Relaxed surfaces of ScS (Fm-3m)

Miller indices refer to the conventional cell with roughly a = 5.2 Å. A slab's termination, or an adsorbate's site, needn't be the most stable one. Unless it was free, the lattice is the bulk crystal's, which may come from another functional.

A (100) slab (5 S and 5 Sc atoms), relaxed in r2SCAN:
10
Lattice="3.6831 0 0 0 3.6831 0 0 0 25.3174" pbc="T T F"
S 1.842 1.842 7.265
Sc 0 0 7.63
Sc 1.842 1.842 9.949
S 0 0 10.102
Sc 0 0 12.659
S 1.842 1.842 12.659
S 0 0 15.215
Sc 1.842 1.842 15.368
Sc 0 0 17.687
S 1.842 1.842 18.052
